Relaxed structures: Fm-3m HoS(100) on Pm-3m NbIr3(100)

5 cells of HoS(100) on 5 of NbIr3(100), with [03-1] along [012]; the film is strained by +0.8% and +0.8% in the plane and +0.0% along its normal. The learned potential PET-MAD placed the film on the substrate, for up to three pairs of terminations. DFT then relaxed up to 6 Å on each side of the interface, with the rest of the substrate held and the rest of the film rigid, and the same atoms of each slab alone.

The interface (25 Ho, 45 Ir, 15 Nb and 25 S atoms), relaxed in r2SCAN+rVV10:
110
Lattice="3.8878 7.7755 0 -7.7755 3.8878 0 0 0 38.4" pbc="T T F"
Ir -1.941 1.939 7.572
Nb -7.77 3.886 7.553
Nb -3.882 3.886 7.553
Nb 0.006 3.886 7.553
Ir -5.828 5.827 7.572
Ir -1.941 5.827 7.572
Ir 1.947 5.827 7.572
Nb -3.882 7.774 7.553
Nb 0.006 7.774 7.553
Ir -1.941 9.715 7.572
Ir 0.002 1.939 9.439
Ir -5.829 3.886 9.439
Ir -1.942 3.886 9.439
Ir -3.886 5.826 9.439
Ir 0.002 5.826 9.439
Ir -5.829 7.774 9.439
Ir -1.942 7.774 9.439
Ir 1.946 7.774 9.439
Ir -3.886 9.714 9.439
Ir 0.002 9.714 9.439
Ir -1.944 1.942 11.402
Ir -5.832 5.83 11.402
Ir -1.944 5.83 11.402
Ir 1.944 5.83 11.402
Ir -1.944 9.718 11.402
Nb -7.773 3.888 11.45
Nb -3.886 3.888 11.45
Nb 0.002 3.888 11.45
Nb -3.886 7.775 11.45
Nb 0.002 7.775 11.45
Ir -3.879 1.948 13.339
Ir -5.834 3.898 13.335
Ir -1.942 3.871 13.336
Ir 1.931 3.88 13.341
Ir -3.895 5.823 13.336
Ir 0.007 5.822 13.326
Ir -1.942 7.775 13.332
Ir 1.957 7.783 13.343
Ir -3.893 9.729 13.328
Ir -0.001 1.94 13.357
Ir -1.915 5.801 15.243
Nb -3.93 7.742 15.246
Ir 1.944 5.838 15.299
Nb 0.045 7.818 15.272
Ir -1.971 9.751 15.251
Ir -1.914 1.971 15.371
Nb -3.881 3.88 15.386
Ir -5.862 5.786 15.353
Nb -0.02 0.014 15.478
Nb 0.014 3.863 15.453
Ir -1.951 7.771 16.951
Ir -3.874 5.874 17.081
Ir -0.015 5.883 17.087
Ir -3.871 9.654 17.102
Ir -0.016 9.678 17.118
Ir -5.812 7.784 17.188
Ir -5.817 3.854 17.265
Ir -1.949 3.93 17.263
Ir 1.91 7.757 17.252
Ir 0.009 1.944 17.381
Ho -2.561 2.244 19.528
Ho 0.408 4.623 19.455
Ho -5.042 5.555 19.527
Ho -1.844 7.776 19.51
Ho -4.107 10.975 19.456
S -5.286 2.787 19.671
S -2.312 5.005 19.698
S 0.904 7.332 19.71
S -4.587 8.254 19.739
S 0.089 1.969 19.819
S -2.63 2.341 22.39
Ho -5.342 2.748 22.385
S 0.479 4.682 22.375
Ho -2.243 5.05 22.397
S -4.958 5.46 22.392
Ho 0.882 7.403 22.395
S -1.845 7.786 22.385
Ho -4.57 8.177 22.405
S -4.171 10.897 22.373
Ho 0.092 1.956 22.452
S 0.095 1.958 25.15
Ho -2.627 2.347 25.15
S -5.348 2.735 25.15
Ho 0.484 4.679 25.15
S -2.238 5.068 25.15
Ho -4.959 5.457 25.15
S 0.872 7.401 25.15
Ho -1.849 7.79 25.15
S -4.571 8.178 25.15
Ho -4.182 10.9 25.15
Ho 0.094 1.957 27.933
S -2.629 2.347 27.865
Ho -5.349 2.735 27.933
S 0.482 4.68 27.865
Ho -2.239 5.068 27.933
S -4.961 5.457 27.865
Ho 0.871 7.4 27.933
S -1.851 7.79 27.865
Ho -4.572 8.178 27.933
S -4.184 10.9 27.865
Ho -2.628 2.348 30.495
Ho 0.482 4.68 30.495
Ho -4.961 5.458 30.495
Ho -1.851 7.791 30.495
Ho -4.184 10.901 30.495
S 0.092 1.959 30.799
S -5.351 2.737 30.799
S -2.241 5.069 30.799
S 0.87 7.402 30.799
S -4.573 8.18 30.799

The strained slab of Fm-3m HoS(100) alone (25 Ho and 25 S atoms), relaxed in r2SCAN+rVV10:
50
Lattice="3.8878 7.7755 0 -7.7755 3.8878 0 0 0 25.6" pbc="T T F"
S 0.093 1.955 7.19
S -5.349 2.732 7.19
S -2.239 5.065 7.19
S 0.871 7.398 7.19
S -4.572 8.175 7.19
Ho -2.628 2.344 7.534
Ho 0.482 4.676 7.534
Ho -4.961 5.454 7.534
Ho -1.85 7.787 7.534
Ho -4.183 10.897 7.534
Ho 0.094 1.955 10.017
Ho -5.349 2.732 10.017
Ho -2.239 5.065 10.017
Ho 0.872 7.398 10.017
Ho -4.571 8.175 10.017
S -2.627 2.344 10.131
S 0.483 4.676 10.131
S -4.96 5.454 10.131
S -1.85 7.786 10.131
S -4.182 10.897 10.131
S 0.095 1.955 12.801
Ho -2.627 2.344 12.801
S -5.348 2.732 12.801
Ho 0.483 4.676 12.801
S -2.238 5.065 12.801
Ho -4.96 5.454 12.801
S 0.872 7.398 12.801
Ho -1.849 7.787 12.801
S -4.571 8.175 12.801
Ho -4.182 10.897 12.801
S -2.629 2.344 15.517
S 0.481 4.677 15.517
S -4.961 5.454 15.517
S -1.851 7.787 15.517
S -4.184 10.897 15.517
Ho 0.094 1.954 15.584
Ho -5.349 2.732 15.584
Ho -2.239 5.064 15.584
Ho 0.871 7.397 15.584
Ho -4.572 8.175 15.584
Ho -2.629 2.345 18.146
Ho 0.482 4.677 18.146
Ho -4.961 5.455 18.146
Ho -1.851 7.787 18.146
Ho -4.184 10.898 18.146
S 0.092 1.956 18.45
S -5.351 2.734 18.45
S -2.241 5.066 18.45
S 0.869 7.399 18.45
S -4.573 8.177 18.45

The interface (25 Ho, 45 Ir, 15 Nb and 25 S atoms), relaxed in r2SCAN+rVV10:
110
Lattice="3.8878 7.7755 0 -7.7755 3.8878 0 0 0 38.4" pbc="T T F"
Ir -3.885 1.945 7.592
Ir 0.003 1.945 7.592
Ir -5.828 3.885 7.592
Ir -1.94 3.885 7.592
Ir -3.885 5.832 7.592
Ir 0.003 5.832 7.592
Ir -5.828 7.773 7.592
Ir -1.94 7.773 7.592
Ir 1.948 7.773 7.592
Ir -3.885 9.72 7.592
Ir -1.944 1.942 9.416
Nb -7.774 3.889 9.356
Nb -3.886 3.889 9.356
Nb 0.002 3.889 9.356
Ir -5.832 5.83 9.416
Ir -1.944 5.83 9.416
Ir 1.943 5.83 9.416
Nb -3.886 7.777 9.356
Nb 0.002 7.777 9.356
Ir -1.944 9.718 9.416
Ir 0 1.942 11.393
Ir -5.833 3.887 11.394
Ir -1.945 3.887 11.394
Ir 1.943 3.887 11.394
Ir -3.888 5.83 11.393
Ir 0 5.83 11.393
Ir -1.945 7.775 11.394
Ir 1.943 7.775 11.394
Ir -3.888 9.718 11.393
Ir 0 9.718 11.393
Ir -1.958 1.934 13.334
Nb -3.877 3.872 13.269
Nb -0.012 3.902 13.269
Ir -5.832 5.831 13.302
Ir -1.931 5.84 13.334
Ir 1.934 5.844 13.334
Nb -3.873 7.786 13.269
Nb -0.001 7.775 13.299
Nb 3.872 7.763 13.269
Ir -1.935 9.705 13.334
Ir -0.04 1.918 15.227
Ir -5.807 3.848 15.227
Ir 1.918 3.926 15.227
Ir -3.849 5.856 15.227
Ir -1.945 3.887 15.33
Ir -3.888 9.719 15.33
Ir -3.867 1.941 15.364
Ir -0.022 5.833 15.363
Ir -1.942 7.796 15.364
Ir 1.941 7.753 15.364
Ir -5.832 5.831 16.956
Nb 0.025 3.768 17.109
Nb -7.657 3.912 17.109
Nb -3.913 4.006 17.109
Nb -4.008 7.75 17.109
Ir -1.955 1.911 17.297
Ir 1.912 5.842 17.297
Ir -1.934 5.862 17.297
Nb -0.001 7.775 17.293
Ir -1.913 9.708 17.297
S -0.802 2.481 19.432
S -3.088 5.293 19.431
S -5.295 8.576 19.432
S -2.483 10.861 19.432
Ho -5.833 5.831 19.579
Ho -3.592 2.593 19.725
Ho -0.299 5.181 19.725
Ho 2.592 7.477 19.725
Ho -2.595 8.072 19.726
S -0.001 7.775 19.805
Ho -0.769 2.331 22.225
Ho -6.222 3.119 22.225
Ho -3.122 5.443 22.226
Ho -5.445 8.542 22.225
S -3.494 2.732 22.402
S -0.398 5.042 22.402
S -5.833 5.831 22.354
S 2.731 7.379 22.402
Ho -0.001 7.775 22.388
S -2.734 8.171 22.402
S -0.78 2.332 25.078
Ho -3.501 2.721 25.078
S 2.331 4.665 25.078
Ho -0.391 5.053 25.078
S -3.112 5.442 25.078
Ho -5.834 5.831 25.078
Ho 2.72 7.386 25.078
S -0.002 7.775 25.078
Ho -2.723 8.164 25.078
S -2.335 10.885 25.078
S -3.503 2.721 27.794
S -0.393 5.054 27.794
S -5.835 5.832 27.794
S 2.718 7.387 27.794
S -2.725 8.164 27.794
Ho -0.781 2.332 27.862
Ho 2.33 4.664 27.862
Ho -3.113 5.442 27.862
Ho -0.003 7.774 27.862
Ho -2.336 10.885 27.862
Ho -3.503 2.722 30.423
Ho -0.392 5.055 30.423
Ho -5.835 5.832 30.423
Ho 2.718 7.387 30.423
Ho -2.725 8.165 30.423
S -0.782 2.333 30.727
S 2.328 4.666 30.727
S -3.115 5.444 30.727
S -0.005 7.776 30.727
S -2.337 10.887 30.727
